Relaxed surfaces of V14Cd3C7 (P-3m1)

Miller indices refer to the conventional cell with roughly a = 2.9 Å, c = 39.5 Å. A slab's termination, or an adsorbate's site, needn't be the most stable one. Unless it was free, the lattice is the bulk crystal's, which may come from another functional.

A (0001) slab (7 C, 3 Cd and 14 V atoms), relaxed in r2SCAN with the first 19 atoms held:
24
Lattice="2.8952 0 0 -1.4476 2.5073 0 0 0 51.2966" pbc="T T F"
V 0 1.672 11.893
V 1.448 0.836 14.134
C 0 0 15.266
V 0 1.672 16.404
V 1.448 0.836 18.623
C 0 0 19.761
V 0 1.672 20.9
V 1.448 0.836 23.115
C 0 0 24.253
V 0 1.672 25.392
V 1.448 0.836 27.607
C 0 0 28.746
V 0 1.672 29.883
V 1.448 0.836 32.103
C 0 0 33.241
V 0 1.672 34.373
V 1.448 0.836 36.614
C 0 0 37.752
V 0 1.672 38.846
Cd 0 1.672 7.251
V 1.448 0.836 9.661
C 0 0 10.753
Cd 1.448 0.836 41.238
Cd 0 0 44.145

A (01-13) slab (35 C, 15 Cd and 70 V atoms), relaxed in r2SCAN with the first 45 atoms held:
120
Lattice="2.8952 0 0 -1.4476 40.2359 0 0 0 26.7927" pbc="T T F"
C 0 0.937 11.191
C 0 27.444 11.251
V 0 8.961 11.366
V 0 35.486 11.423
V 0 15.898 11.747
V 1.448 2.212 11.799
V 1.448 28.718 11.86
C 1.448 10.235 11.974
C 1.448 36.76 12.031
Cd 1.448 18.393 12.123
V 0 4.544 12.206
V 0 31.076 12.262
Cd 0 21.29 12.423
V 0 11.504 12.583
V 0 38.035 12.639
Cd 1.448 24.187 12.722
C 1.448 5.819 12.814
C 1.448 32.345 12.871
V 0 0.131 13.046
V 1.448 13.861 12.986
V 0 26.682 13.098
V 0 7.093 13.423
V 0 33.619 13.48
C 0 15.135 13.594
C 1.448 1.406 13.654
C 1.448 27.913 13.715
V 1.448 9.43 13.829
V 1.448 35.955 13.886
V 1.448 16.367 14.21
V 0 2.681 14.262
V 0 29.187 14.323
C 0 10.704 14.437
C 0 37.229 14.494
Cd 0 18.862 14.586
V 1.448 5.013 14.669
V 1.448 31.544 14.725
Cd 1.448 21.759 14.886
V 1.448 11.973 15.047
V 1.448 38.504 15.102
Cd 0 24.656 15.185
C 0 6.288 15.278
C 0 32.813 15.334
V 0 14.33 15.449
V 1.448 0.6 15.509
V 1.448 27.151 15.561
Cd 1.448 23.807 6.978
Cd 0 21.271 7.354
V 0 3.564 7.642
V 0 30.109 7.71
C 1.448 4.871 7.811
V 0 10.662 7.788
C 1.448 31.416 7.866
V 0 37.26 7.861
V 1.448 12.753 8.252
V 0 25.852 8.297
V 1.448 39.323 8.282
V 0 6.057 8.531
C 0 14.116 8.544
C 1.448 0.423 8.62
C 1.448 27.1 8.632
V 0 32.604 8.589
V 1.448 8.425 9.01
V 1.448 34.975 9.059
V 1.448 15.286 9.227
V 0 1.658 9.309
Cd 0 17.773 9.343
V 0 28.263 9.427
C 0 9.732 9.492
C 0 36.273 9.548
V 1.448 4.055 9.804
Cd 1.448 20.533 9.83
V 1.448 30.617 9.869
Cd 0 23.566 10.039
V 1.448 11.006 10.133
V 1.448 37.54 10.203
C 0 5.357 10.378
C 0 31.909 10.439
V 0 13.373 10.574
V 1.448 26.176 10.569
V 0 39.87 10.615
V 1.448 6.649 10.946
V 1.448 33.191 11.008
C 1.448 14.667 11.128
V 1.448 7.58 15.826
V 1.448 34.106 15.881
C 1.448 15.647 16.039
C 0 1.875 16.082
C 0 28.364 16.166
V 0 9.904 16.296
V 0 36.438 16.359
V 1.448 3.174 16.657
V 1.448 29.677 16.708
V 0 16.902 16.762
C 1.448 11.197 16.919
C 1.448 37.735 16.978
V 0 5.573 17.161
Cd 1.448 19.569 17.165
V 0 32.096 17.22
V 0 12.444 17.523
V 0 38.989 17.584
Cd 0 22.463 17.718
C 1.448 6.801 17.84
V 1.448 14.853 17.835
V 0 1.194 17.919
Cd 1.448 25.228 17.948
C 1.448 33.326 17.901
V 0 8.132 18.11
V 0 27.764 18.066
V 0 34.66 18.164
C 1.448 2.378 18.658
C 0 15.98 18.666
C 1.448 28.934 18.737
V 0 3.675 18.838
V 1.448 10.491 18.79
V 1.448 37.03 18.846
V 1.448 17.263 18.937
V 0 30.247 18.889
C 0 11.623 19.216
C 0 38.16 19.277
Cd 0 19.529 19.885

A (10-10) slab (35 C, 15 Cd and 70 V atoms), relaxed in r2SCAN with the first 40 atoms held:
120
Lattice="2.8952 0 0 0 39.5265 0 0 0 26.261" pbc="T T F"
V 1.448 1.139 11.459
V 1.448 5.63 11.459
V 1.448 10.12 11.459
V 1.448 14.593 11.459
Cd 1.448 22.553 11.459
V 1.448 27.166 11.459
V 1.448 31.677 11.459
V 1.448 36.173 11.459
V 0 3.354 12.295
V 0 7.849 12.295
V 0 12.361 12.295
Cd 0 16.973 12.295
V 0 24.934 12.295
V 0 29.407 12.295
V 0 33.897 12.295
V 0 38.388 12.295
C 1.448 0 13.13
C 1.448 4.492 13.13
C 1.448 8.987 13.13
C 1.448 13.498 13.13
Cd 1.448 19.763 13.13
C 1.448 26.028 13.13
C 1.448 30.539 13.13
C 1.448 35.034 13.13
V 0 1.139 13.966
V 0 5.63 13.966
V 0 10.12 13.966
V 0 14.593 13.966
Cd 0 22.553 13.966
V 0 27.166 13.966
V 0 31.677 13.966
V 0 36.173 13.966
V 1.448 3.354 14.802
V 1.448 7.849 14.802
V 1.448 12.361 14.802
Cd 1.448 16.973 14.802
V 1.448 24.934 14.802
V 1.448 29.407 14.802
V 1.448 33.897 14.802
V 1.448 38.388 14.802
Cd 0 17.51 7.158
V 0 3.179 7.617
V 0 7.686 7.622
V 0 12.162 7.625
Cd 1.448 20.088 7.588
V 0 24.982 7.59
V 0 29.213 7.63
V 0 33.717 7.61
V 0 38.209 7.614
C 1.448 4.419 8.028
C 1.448 8.927 8.026
C 1.448 13.428 8.003
C 1.448 26.238 7.958
C 1.448 30.459 8.016
C 1.448 34.955 8.026
C 1.448 39.447 8.027
Cd 0 22.442 8.703
V 0 1.017 8.91
V 0 5.515 8.912
V 0 10.024 8.913
V 0 14.46 8.857
V 0 31.561 8.899
V 0 36.051 8.91
V 0 27.166 9.005
Cd 1.448 16.876 9.667
V 1.448 24.898 9.651
V 1.448 3.298 9.861
V 1.448 7.799 9.86
V 1.448 12.325 9.862
V 1.448 29.372 9.874
V 1.448 33.84 9.859
V 1.448 38.33 9.861
Cd 0 19.658 10.397
C 0 4.488 10.642
C 0 8.987 10.642
C 0 13.52 10.627
C 0 26.003 10.628
C 0 30.55 10.644
C 0 35.029 10.642
C 0 39.521 10.642
C 0 0.006 15.619
C 0 4.498 15.619
C 0 8.977 15.617
C 0 13.523 15.633
C 0 26.006 15.634
C 0 30.539 15.619
C 0 35.038 15.619
Cd 0 19.868 15.864
V 1.448 1.196 16.4
V 1.448 5.687 16.402
V 1.448 10.155 16.387
V 1.448 27.201 16.399
V 1.448 31.728 16.401
V 1.448 36.229 16.4
V 1.448 14.628 16.61
Cd 1.448 22.65 16.594
V 0 12.36 17.256
V 0 29.502 17.348
V 0 34.011 17.349
V 0 3.475 17.351
V 0 7.966 17.362
V 0 25.067 17.404
V 0 38.509 17.351
Cd 0 17.085 17.558
C 1.448 0.079 18.234
C 1.448 4.572 18.235
C 1.448 9.067 18.245
C 1.448 30.599 18.235
C 1.448 35.108 18.233
C 1.448 13.289 18.303
C 1.448 26.099 18.258
V 0 1.317 18.647
V 0 10.313 18.631
V 0 27.365 18.636
V 0 31.84 18.639
V 0 36.347 18.644
V 0 5.809 18.651
V 0 14.544 18.671
Cd 1.448 19.438 18.673
Cd 0 22.017 19.103

A (01-13) slab (35 C, 15 Cd and 70 V atoms), relaxed in r2SCAN with the first 45 atoms held:
120
Lattice="2.8952 0 0 -1.4476 40.2359 0 0 0 26.7615" pbc="T T F"
V 0 6.156 11.192
V 0 32.681 11.249
C 1.448 0.469 11.423
C 0 14.198 11.363
C 1.448 26.976 11.484
V 1.448 8.492 11.598
V 1.448 35.018 11.655
V 0 1.744 12.031
V 1.448 15.429 11.979
V 0 28.249 12.092
C 0 9.766 12.206
C 0 36.291 12.263
V 1.448 4.076 12.438
Cd 0 17.924 12.355
V 1.448 30.607 12.494
Cd 1.448 20.821 12.655
V 1.448 11.035 12.816
V 1.448 37.566 12.871
C 0 5.351 13.047
Cd 0 23.718 12.954
C 0 31.876 13.103
V 0 13.393 13.218
V 1.448 26.213 13.33
V 0 39.898 13.278
V 1.448 6.624 13.655
V 1.448 33.15 13.712
C 1.448 14.666 13.826
C 0 0.937 13.886
C 0 27.444 13.947
V 0 8.961 14.061
V 0 35.486 14.118
V 0 15.898 14.443
V 1.448 2.212 14.495
V 1.448 28.718 14.555
C 1.448 10.235 14.669
C 1.448 36.76 14.726
Cd 1.448 18.393 14.819
V 0 4.544 14.902
V 0 31.076 14.957
Cd 0 21.29 15.118
V 0 11.504 15.279
V 0 38.035 15.334
Cd 1.448 24.187 15.417
C 1.448 5.819 15.51
C 1.448 32.345 15.567
Cd 1.448 20.7 7.048
Cd 0 18.126 7.275
Cd 0 23.268 7.258
C 0 8.807 7.422
C 0 35.36 7.48
V 1.448 9.931 7.85
V 1.448 3.078 7.864
V 1.448 29.609 7.932
V 1.448 36.49 7.91
C 0 4.374 8.043
C 0 30.908 8.097
V 0 12.311 8.539
V 1.448 25.367 8.534
V 0 38.853 8.594
V 1.448 5.557 8.781
C 1.448 13.653 8.797
V 1.448 32.094 8.835
C 0 26.621 8.862
C 1.448 40.185 8.861
V 0 7.995 9.127
V 0 34.532 9.172
V 1.448 1.179 9.538
V 0 14.813 9.459
C 1.448 9.251 9.723
Cd 1.448 17.317 9.738
V 1.448 27.786 9.654
C 1.448 35.785 9.778
Cd 0 20.259 9.939
V 0 3.58 10.045
V 0 30.131 10.108
V 0 10.552 10.334
Cd 1.448 23.096 10.271
V 0 37.081 10.399
C 1.448 4.88 10.619
C 1.448 31.418 10.676
V 1.448 12.91 10.824
V 0 25.703 10.805
V 1.448 39.41 10.877
V 1.448 13.862 15.699
V 0 0.103 15.753
V 0 26.676 15.794
V 0 7.119 16.09
V 0 33.646 16.145
C 1.448 1.394 16.321
C 0 15.169 16.279
C 1.448 27.895 16.396
V 1.448 9.444 16.49
V 1.448 35.981 16.555
V 0 2.696 16.897
V 0 29.208 16.939
V 1.448 16.453 17.027
C 0 10.707 17.144
C 0 37.248 17.211
V 1.448 5.09 17.389
V 1.448 31.612 17.446
Cd 0 19.183 17.544
V 1.448 11.996 17.635
V 1.448 38.551 17.696
Cd 1.448 21.981 17.896
C 0 6.321 18.083
V 0 14.346 18.08
C 0 32.843 18.146
V 1.448 0.69 18.166
Cd 0 24.744 18.169
V 1.448 27.289 18.29
V 1.448 7.654 18.423
V 1.448 34.182 18.476
V 0 9.718 18.83
C 0 1.876 18.888
C 1.448 15.449 18.905
V 0 36.247 18.893
V 0 16.77 19.016
C 0 28.459 18.965
V 1.448 3.184 19.059
V 1.448 29.773 19.115

A (01-12) slab (35 C, 15 Cd and 70 V atoms), relaxed in r2SCAN with the first 44 atoms held:
120
Lattice="2.8952 0 0 0 39.8433 0 0 0 27.015" pbc="T T F"
C 1.448 9.231 11.244
V 0 14.897 11.368
C 0 26.452 11.587
V 1.448 32.162 11.705
V 0 38.924 11.69
C 1.448 4.772 11.81
V 0 10.46 11.931
Cd 1.448 17.364 11.897
V 1.448 27.686 12.273
V 0 34.469 12.255
C 1.448 0.316 12.375
Cd 0 20.237 12.375
V 0 6.006 12.496
V 1.448 12.788 12.478
V 0 30.014 12.82
Cd 1.448 23.11 12.853
C 1.448 35.702 12.941
V 1.448 8.313 13.046
V 0 1.55 13.061
C 0 14.022 13.164
V 0 25.577 13.383
C 1.448 31.243 13.507
V 1.448 3.853 13.612
V 0 36.937 13.627
C 0 9.547 13.732
V 1.448 15.213 13.855
C 1.448 26.768 14.074
V 0 32.477 14.192
V 1.448 39.24 14.177
C 0 5.088 14.297
V 1.448 10.776 14.418
Cd 0 17.68 14.385
V 1.448 34.784 14.742
V 0 28.002 14.76
C 0 0.631 14.863
Cd 1.448 20.553 14.863
V 1.448 6.322 14.983
V 0 13.104 14.965
Cd 0 23.426 15.341
V 1.448 30.33 15.307
C 0 36.018 15.428
V 1.448 1.866 15.549
V 0 8.629 15.533
C 1.448 14.338 15.651
Cd 1.448 23.068 7.096
Cd 0 20.511 7.315
C 1.448 39.578 7.545
V 0 33.784 7.647
V 0 5.504 7.693
V 1.448 11.989 7.858
C 1.448 35.074 7.898
V 0 0.836 8.058
C 0 13.288 8.084
V 1.448 7.549 8.231
V 0 29.258 8.207
C 1.448 30.542 8.446
V 0 25.029 8.535
C 0 8.871 8.639
V 0 36.202 8.709
V 1.448 3.143 8.779
V 1.448 14.415 8.822
C 1.448 26.253 8.944
Cd 0 16.901 9.087
V 0 31.747 9.183
V 1.448 38.632 9.176
C 0 4.422 9.322
V 1.448 10.06 9.407
Cd 1.448 19.636 9.745
V 0 27.365 9.81
V 1.448 34.139 9.837
C 0 39.834 9.87
V 1.448 5.651 10.037
V 0 12.435 10.07
Cd 0 22.649 10.14
V 1.448 29.679 10.413
C 0 35.398 10.496
V 1.448 1.256 10.562
V 0 7.964 10.591
C 1.448 13.717 10.687
V 1.448 25.225 10.828
C 0 30.945 11.033
V 1.448 36.637 11.149
V 0 3.539 11.172
V 1.448 25.884 15.867
C 0 31.556 15.978
V 0 4.15 16.113
V 1.448 37.286 16.081
C 1.448 9.855 16.181
V 0 15.583 16.405
C 0 27.057 16.543
V 1.448 32.834 16.609
V 0 39.593 16.645
C 1.448 5.416 16.805
V 0 11.107 16.833
Cd 1.448 18.211 16.989
V 1.448 28.335 17.171
V 0 35.197 17.268
C 1.448 0.977 17.375
V 1.448 13.444 17.442
V 0 6.619 17.5
Cd 0 21.062 17.736
V 0 30.742 17.821
V 0 2.263 17.919
V 1.448 9.055 17.973
C 1.448 36.385 18.031
Cd 1.448 23.805 18.131
C 0 14.581 18.287
V 0 26.325 18.396
V 0 37.702 18.45
V 1.448 4.572 18.617
V 1.448 15.827 18.641
C 1.448 31.946 18.564
C 0 10.19 18.783
V 0 33.227 18.812
V 1.448 11.478 19.028
V 1.448 39.741 18.997
C 0 5.675 19.131
C 1.448 27.443 19.14
V 0 28.749 19.356
Cd 0 18.04 19.701

A (10-11) slab (35 C, 15 Cd and 70 V atoms), relaxed in r2SCAN with the first 73 atoms held:
120
Lattice="2.8952 0 0 1.4476 39.6059 0 0 0 30.5874" pbc="T T F"
C 2.895 39.13 11.54
V 1.448 26.741 11.592
C 1.448 4.007 11.825
Cd 2.895 16.516 11.781
V 1.448 31.243 11.877
C 1.448 8.493 12.109
V 1.448 35.73 12.162
V 2.895 24.461 12.285
V 2.895 0.607 12.446
C 1.448 12.995 12.395
V 2.895 28.924 12.568
V 2.895 5.09 12.731
Cd 1.448 19.247 12.791
V 2.895 33.405 12.852
V 2.895 9.57 13.015
V 2.895 37.887 13.136
C 1.448 25.5 13.188
V 2.895 14.034 13.298
V 1.448 2.765 13.421
C 1.448 30.002 13.474
V 1.448 7.252 13.705
Cd 2.895 21.979 13.802
C 1.448 34.488 13.758
V 1.448 11.754 13.991
C 1.448 38.971 14.043
V 2.895 26.582 14.094
C 2.895 3.848 14.327
Cd 1.448 16.357 14.283
V 2.895 31.084 14.38
C 2.895 8.334 14.612
V 2.895 35.571 14.664
V 1.448 24.302 14.787
V 1.448 0.449 14.949
C 2.895 12.836 14.897
V 1.448 28.766 15.07
V 1.448 4.931 15.233
Cd 2.895 19.089 15.294
V 1.448 33.247 15.354
V 1.448 9.412 15.517
V 1.448 37.729 15.639
C 2.895 25.341 15.69
V 1.448 13.875 15.8
V 2.895 2.606 15.923
C 2.895 29.843 15.976
V 2.895 7.093 16.208
Cd 1.448 21.82 16.304
C 2.895 34.329 16.26
V 2.895 11.595 16.493
C 2.895 38.812 16.545
V 1.448 26.423 16.596
C 1.448 3.69 16.829
Cd 2.895 16.199 16.785
V 1.448 30.926 16.882
C 1.448 8.176 17.114
V 1.448 35.413 17.167
V 2.895 24.143 17.289
C 1.448 12.677 17.399
V 2.895 0.29 17.451
V 2.895 28.607 17.572
V 2.895 4.772 17.735
Cd 1.448 18.93 17.796
V 2.895 33.088 17.857
V 2.895 9.253 18.02
V 2.895 37.57 18.141
C 1.448 25.182 18.193
V 2.895 13.717 18.303
V 1.448 2.447 18.425
C 1.448 29.684 18.478
V 1.448 6.934 18.71
Cd 2.895 21.661 18.807
C 1.448 34.17 18.763
V 1.448 11.436 18.996
C 1.448 38.654 19.047
V 2.895 24.712 7.634
V 2.895 29.027 7.9
C 1.448 25.968 8.035
V 2.895 33.525 8.178
C 1.448 30.244 8.368
V 2.895 38.099 8.489
Cd 2.895 22.096 8.621
C 1.448 34.738 8.664
C 1.448 39.337 8.957
V 2.895 26.862 9.113
V 2.895 31.286 9.32
V 2.895 35.777 9.608
V 1.448 24.564 9.658
V 1.448 0.685 9.955
Cd 2.895 19.416 10.109
V 1.448 29.033 10.145
V 1.448 33.507 10.417
C 2.895 25.637 10.689
V 1.448 38.013 10.669
C 2.895 30.164 10.993
V 2.895 2.838 11.1
Cd 1.448 22.151 11.263
C 2.895 34.647 11.271
V 2.895 7.322 11.519
V 2.895 11.805 11.847
V 2.895 26.373 18.741
V 2.895 30.856 19.067
C 2.895 3.534 19.298
Cd 1.448 16.026 19.325
V 2.895 35.336 19.358
C 2.895 8.006 19.598
V 1.448 0.214 19.773
C 2.895 12.539 19.898
V 1.448 4.646 20.194
V 1.448 9.14 20.443
Cd 2.895 18.76 20.478
V 2.895 2.369 20.894
V 1.448 13.612 20.929
V 2.895 6.884 21.269
V 2.895 11.315 21.475
C 1.448 3.316 21.897
Cd 2.895 16.082 21.966
C 1.448 7.927 22.213
V 2.895 4.554 22.365
C 1.448 12.21 22.553
V 2.895 9.146 22.68
V 2.895 13.467 22.952

A (10-12) slab (35 C, 15 Cd and 70 V atoms), relaxed in r2SCAN with the first 64 atoms held:
120
Lattice="2.8952 0 0 0 39.8433 0 0 0 29.8412" pbc="T T F"
C 1.448 12.444 11.645
V 1.448 26.213 11.707
C 0 34.124 11.868
V 1.448 2.17 12.026
V 0 8.987 12.049
V 0 23.894 12.255
V 1.448 30.689 12.274
Cd 1.448 18.659 12.433
C 0 38.581 12.433
V 1.448 6.63 12.592
V 0 13.425 12.612
V 0 28.331 12.818
V 1.448 35.149 12.84
C 0 3.194 12.999
V 1.448 11.105 13.16
C 1.448 24.875 13.222
V 0 32.785 13.383
V 1.448 39.606 13.406
C 0 7.654 13.564
Cd 0 21.322 13.613
Cd 1.448 15.681 13.74
C 1.448 29.35 13.789
V 0 37.241 13.948
V 1.448 4.218 13.971
C 0 12.129 14.132
V 0 25.898 14.194
C 1.448 33.809 14.355
V 0 1.854 14.514
V 1.448 8.672 14.536
V 1.448 23.579 14.742
V 0 30.373 14.762
Cd 0 18.344 14.921
C 1.448 38.265 14.921
V 0 6.314 15.079
V 1.448 13.109 15.099
V 1.448 28.016 15.305
V 0 34.833 15.328
C 1.448 2.879 15.486
V 0 10.79 15.647
C 0 24.559 15.709
V 1.448 32.47 15.87
V 0 39.29 15.893
C 1.448 7.338 16.052
Cd 1.448 21.006 16.101
Cd 0 15.366 16.228
C 0 29.034 16.277
V 1.448 36.925 16.436
V 0 3.902 16.458
C 1.448 11.813 16.619
V 1.448 25.582 16.681
C 0 33.493 16.843
V 1.448 1.539 17.001
V 0 8.356 17.023
V 0 23.263 17.23
V 1.448 30.058 17.249
Cd 1.448 18.028 17.408
C 0 37.95 17.408
V 1.448 5.999 17.567
V 0 12.793 17.586
V 0 27.7 17.793
V 1.448 34.518 17.815
C 0 2.563 17.973
V 1.448 10.474 18.135
C 1.448 24.243 18.197
V 0 24.445 7.626
C 1.448 25.673 8.106
V 0 28.723 8.166
Cd 0 21.771 8.441
C 1.448 29.91 8.708
V 0 33.196 8.71
V 0 26.494 9.242
C 1.448 34.374 9.273
V 0 37.665 9.278
V 1.448 24.169 9.636
V 0 30.891 9.721
V 0 2.326 9.833
Cd 0 19.029 9.755
C 1.448 38.843 9.842
V 0 35.355 10.285
C 1.448 3.519 10.387
V 0 6.85 10.423
V 1.448 28.593 10.407
C 0 25.168 10.736
V 0 39.823 10.85
C 1.448 8.037 10.987
V 0 11.285 11.027
Cd 0 16.076 10.98
V 1.448 33.039 10.953
Cd 1.448 21.658 11.088
C 0 29.668 11.324
V 0 4.476 11.419
V 1.448 37.499 11.519
V 1.448 39.032 18.323
V 0 32.211 18.422
C 0 7.019 18.518
Cd 1.448 15.03 18.753
V 0 25.403 18.814
V 1.448 3.649 18.888
Cd 0 20.612 18.861
C 1.448 28.65 18.855
V 0 36.708 18.991
C 0 11.52 19.105
V 1.448 8.095 19.434
V 0 29.838 19.418
C 1.448 33.169 19.454
V 0 1.333 19.556
V 0 34.361 20.009
C 1.448 37.688 19.999
V 0 5.796 20.12
Cd 0 17.658 20.087
V 1.448 12.519 20.205
C 1.448 2.313 20.568
V 0 10.193 20.599
V 0 38.866 20.563
V 0 3.491 21.131
C 1.448 6.777 21.133
Cd 0 14.917 21.4
V 0 7.964 21.676
C 1.448 11.015 21.735
V 0 12.243 22.215

A (01-12) slab (35 C, 15 Cd and 70 V atoms), relaxed in r2SCAN with the first 45 atoms held:
120
Lattice="2.8952 0 0 0 39.8433 0 0 0 26.6731" pbc="T T F"
V 0 3.537 11.124
V 1.448 36.622 11.139
C 1.448 9.231 11.244
V 0 14.897 11.368
C 0 26.452 11.587
V 1.448 32.162 11.705
V 0 38.924 11.69
C 1.448 4.772 11.81
V 0 10.46 11.931
Cd 1.448 17.364 11.897
V 1.448 27.686 12.273
V 0 34.469 12.255
C 1.448 0.316 12.375
Cd 0 20.237 12.375
V 0 6.006 12.496
V 1.448 12.788 12.478
V 0 30.014 12.82
Cd 1.448 23.11 12.853
C 1.448 35.702 12.941
V 1.448 8.313 13.046
V 0 1.55 13.061
C 0 14.022 13.164
V 0 25.577 13.383
C 1.448 31.243 13.507
V 1.448 3.853 13.612
V 0 36.937 13.627
C 0 9.547 13.732
V 1.448 15.213 13.855
C 1.448 26.768 14.074
V 0 32.477 14.192
V 1.448 39.24 14.177
C 0 5.088 14.297
V 1.448 10.776 14.418
Cd 0 17.68 14.385
V 1.448 34.784 14.742
V 0 28.002 14.76
C 0 0.631 14.863
Cd 1.448 20.553 14.863
V 1.448 6.322 14.983
V 0 13.104 14.965
Cd 0 23.426 15.341
V 1.448 30.33 15.307
C 0 36.018 15.428
V 1.448 1.866 15.549
V 0 8.629 15.533
Cd 1.448 23.213 6.951
Cd 0 20.697 7.381
V 1.448 27.418 7.506
C 1.448 39.573 7.541
V 0 33.769 7.627
V 0 5.524 7.681
V 1.448 11.982 7.855
C 1.448 35.055 7.889
V 0 29.432 7.967
V 0 0.831 8.055
C 0 13.281 8.081
V 1.448 7.563 8.227
V 0 25.223 8.284
C 1.448 30.725 8.391
C 0 8.882 8.637
V 0 36.194 8.697
V 1.448 3.147 8.753
V 1.448 14.409 8.817
Cd 0 16.896 9.107
C 1.448 26.259 9.099
V 0 31.856 9.23
V 1.448 38.627 9.172
C 0 4.431 9.298
V 1.448 10.067 9.412
Cd 1.448 19.646 9.732
V 1.448 34.145 9.839
V 0 27.437 9.858
C 0 39.83 9.868
V 1.448 5.656 10.031
V 0 12.436 10.07
Cd 0 22.825 10.057
V 1.448 29.702 10.306
C 0 35.396 10.491
V 1.448 1.254 10.559
V 0 7.965 10.588
C 1.448 13.717 10.685
V 1.448 25.281 10.819
C 0 30.933 11.017
C 1.448 14.372 15.658
V 1.448 25.905 15.875
C 0 31.56 15.959
V 0 4.151 16.114
V 1.448 37.284 16.082
C 1.448 9.857 16.182
V 0 15.602 16.41
C 0 27.107 16.577
V 1.448 32.822 16.615
V 0 39.592 16.642
C 1.448 5.417 16.805
V 0 11.113 16.831
Cd 1.448 18.207 16.997
V 1.448 28.3 17.282
V 0 35.186 17.267
C 1.448 0.974 17.375
V 1.448 13.457 17.437
V 0 6.621 17.5
Cd 0 21.02 17.718
V 0 30.762 17.75
V 0 2.26 17.918
V 1.448 9.061 17.973
C 1.448 36.378 18.028
Cd 1.448 23.74 18.193
C 0 14.59 18.288
V 0 26.292 18.401
V 0 37.696 18.444
V 1.448 4.574 18.618
C 1.448 31.893 18.558
V 1.448 15.831 18.655
C 0 10.197 18.781
V 0 33.18 18.811
C 1.448 27.344 18.94
V 1.448 11.485 19.023
V 1.448 39.733 18.995
C 0 5.676 19.131
Cd 0 18.035 19.726

A (10-13) slab (35 C, 15 Cd and 70 V atoms), relaxed in r2SCAN with the first 81 atoms held:
120
Lattice="2.8952 0 0 1.4476 40.2359 0 0 0 31.5108" pbc="T T F"
C 2.895 29.063 11.612
C 2.895 2.538 11.669
V 1.448 25.593 11.802
V 2.895 39.323 11.863
Cd 1.448 18.009 12.061
V 2.895 23.244 12.206
V 1.448 10.424 12.319
V 1.448 36.93 12.258
C 2.895 6.954 12.509
C 2.895 33.479 12.452
V 1.448 30.025 12.646
V 1.448 3.499 12.703
V 2.895 27.638 13.042
V 2.895 1.107 13.098
Cd 1.448 14.955 13.181
C 1.448 24.163 13.232
C 2.895 37.892 13.292
C 2.895 11.385 13.353
Cd 2.895 20.593 13.403
V 1.448 7.91 13.542
V 1.448 34.441 13.486
V 2.895 5.524 13.939
V 2.895 32.049 13.882
C 1.448 2.069 14.132
C 1.448 28.595 14.075
V 2.895 25.124 14.266
V 1.448 38.855 14.326
V 1.448 12.304 14.378
Cd 2.895 17.54 14.524
V 1.448 22.776 14.669
V 2.895 36.461 14.721
V 2.895 9.955 14.782
C 1.448 33.01 14.916
C 1.448 6.485 14.972
V 2.895 29.556 15.109
V 2.895 3.031 15.166
V 1.448 27.17 15.506
V 1.448 0.638 15.561
Cd 2.895 14.487 15.644
C 2.895 23.694 15.695
C 1.448 10.917 15.816
C 1.448 37.423 15.755
Cd 1.448 20.124 15.866
V 2.895 33.973 15.949
V 2.895 7.441 16.005
V 1.448 31.58 16.345
V 1.448 5.055 16.402
C 2.895 28.126 16.538
C 2.895 1.601 16.595
V 1.448 24.656 16.729
V 2.895 11.835 16.841
V 2.895 38.386 16.789
Cd 1.448 17.071 16.987
V 2.895 22.307 17.133
V 1.448 9.487 17.245
V 1.448 35.992 17.185
C 2.895 6.016 17.436
C 2.895 32.541 17.379
V 1.448 2.562 17.629
V 1.448 29.087 17.572
V 2.895 0.169 18.024
V 2.895 26.701 17.969
Cd 1.448 14.018 18.107
C 1.448 23.226 18.158
C 2.895 36.955 18.219
C 2.895 10.448 18.279
Cd 2.895 19.656 18.33
V 1.448 33.504 18.413
V 1.448 6.973 18.468
V 2.895 31.111 18.808
V 2.895 4.586 18.865
C 1.448 27.657 19.002
C 1.448 1.132 19.058
V 2.895 24.187 19.192
V 1.448 11.367 19.304
V 1.448 37.917 19.252
Cd 2.895 16.602 19.45
V 2.895 35.523 19.648
V 2.895 9.018 19.708
C 1.448 32.073 19.842
C 1.448 5.548 19.899
V 2.895 24.223 7.526
C 1.448 25.327 8.183
Cd 2.895 21.528 8.344
V 2.895 28.312 8.398
C 1.448 29.46 9.024
V 2.895 32.761 9.252
V 2.895 26.058 9.39
V 1.448 23.721 9.636
C 1.448 33.903 9.888
V 2.895 30.385 10.091
V 2.895 37.284 10.116
V 1.448 28.054 10.649
C 1.448 38.437 10.747
C 2.895 24.614 10.77
V 1.448 1.447 10.94
Cd 1.448 21.016 10.871
V 2.895 34.82 10.953
V 1.448 32.456 11.47
V 1.448 5.874 11.778
V 2.895 28.737 19.732
V 2.895 2.154 20.04
Cd 2.895 13.445 20.611
V 2.895 33.164 20.571
V 2.895 40.026 20.558
C 1.448 9.993 20.742
C 1.448 36.41 20.764
V 2.895 6.553 20.861
V 1.448 4.221 21.416
V 2.895 37.563 21.396
C 2.895 0.706 21.623
V 2.895 10.879 21.926
Cd 1.448 15.886 21.952
V 1.448 8.548 22.128
V 1.448 1.848 22.259
C 2.895 5.144 22.485
V 1.448 6.293 23.104
C 2.895 9.26 23.334
Cd 1.448 13.168 23.264
V 1.448 10.45 23.909
